Relaxed structures: I4/mcm Ir3Si(101) on C2/m Y2Si2O7(110)

3 cells of Ir3Si(101) on 3 of Y2Si2O7(110), with [1-1-1] along [1-10]; the film is strained by +5.0% and +1.2% in the plane and −2.8% along its normal. The learned potential PET-MAD placed the film on the substrate, for up to three pairs of terminations. DFT then relaxed up to 6 Å on each side of the interface, with the rest of the substrate held and the rest of the film rigid, and the same atoms of each slab alone.

The strained slab of I4/mcm Ir3Si(101) alone (54 Ir and 18 Si atoms), relaxed in r2SCAN+rVV10:
72
Lattice="-0.6992 5.6056 0 -14.1532 0 0 0 0 24" pbc="T T F"
Ir -9.875 1.738 6.56
Ir -0.672 3.606 6.56
Ir -5.623 5.475 6.56
Si -3.147 1.524 6.666
Si -8.098 3.393 6.666
Si -13.049 5.261 6.666
Ir -0.838 0.588 6.759
Ir -5.788 2.457 6.759
Ir -10.739 4.325 6.759
Ir -7.652 0.305 6.955
Ir -12.603 2.174 6.955
Ir -3.401 4.042 6.955
Ir -11.091 0.491 8.553
Ir -1.889 2.359 8.553
Ir -6.839 4.228 8.553
Si -6.117 1.074 8.726
Si -11.068 2.942 8.726
Si -1.865 4.811 8.726
Ir -3.766 0.219 8.839
Ir -8.716 2.087 8.839
Ir -13.667 3.956 8.839
Ir -13.695 1.103 9.14
Ir -4.493 2.972 9.14
Ir -9.443 4.84 9.14
Ir -1.783 0.616 10.595
Ir -6.734 2.485 10.595
Ir -11.685 4.353 10.595
Si -9.386 0.673 10.959
Ir -11.706 1.535 10.957
Si -14.337 2.542 10.959
Ir -2.503 3.404 10.957
Si -5.135 4.41 10.959
Ir -7.454 5.272 10.957
Ir -4.379 1.278 11.261
Ir -9.33 3.147 11.261
Ir -14.28 5.015 11.261
Ir -7.897 1.348 12.746
Ir -12.848 3.216 12.746
Ir -3.645 5.085 12.746
Ir -0.599 1.129 13.018
Ir -5.55 2.998 13.018
Ir -10.501 4.866 13.018
Si -12.121 0.1 13.053
Si -2.919 1.968 13.053
Si -7.87 3.837 13.053
Ir -5.556 0.178 13.402
Ir -10.507 2.047 13.402
Ir -1.304 3.915 13.402
Ir -12.759 1.541 14.87
Ir -3.556 3.409 14.87
Ir -8.507 5.278 14.87
Ir -3.545 0.577 15.114
Ir -8.496 2.446 15.114
Ir -13.447 4.314 15.114
Si -6.173 1.558 15.321
Si -11.124 3.427 15.321
Si -1.922 5.295 15.321
Ir -10.387 0.304 15.422
Ir -1.184 2.173 15.422
Ir -6.135 4.041 15.422
Ir -13.864 0.437 17.062
Ir -4.661 2.306 17.062
Ir -9.612 4.175 17.062
Ir -6.511 0.095 17.258
Si -9.146 1.065 17.344
Ir -11.462 1.963 17.258
Si -14.097 2.933 17.344
Ir -2.26 3.832 17.258
Si -4.895 4.802 17.344
Ir -2.402 0.809 17.417
Ir -7.353 2.678 17.417
Ir -12.303 4.546 17.417
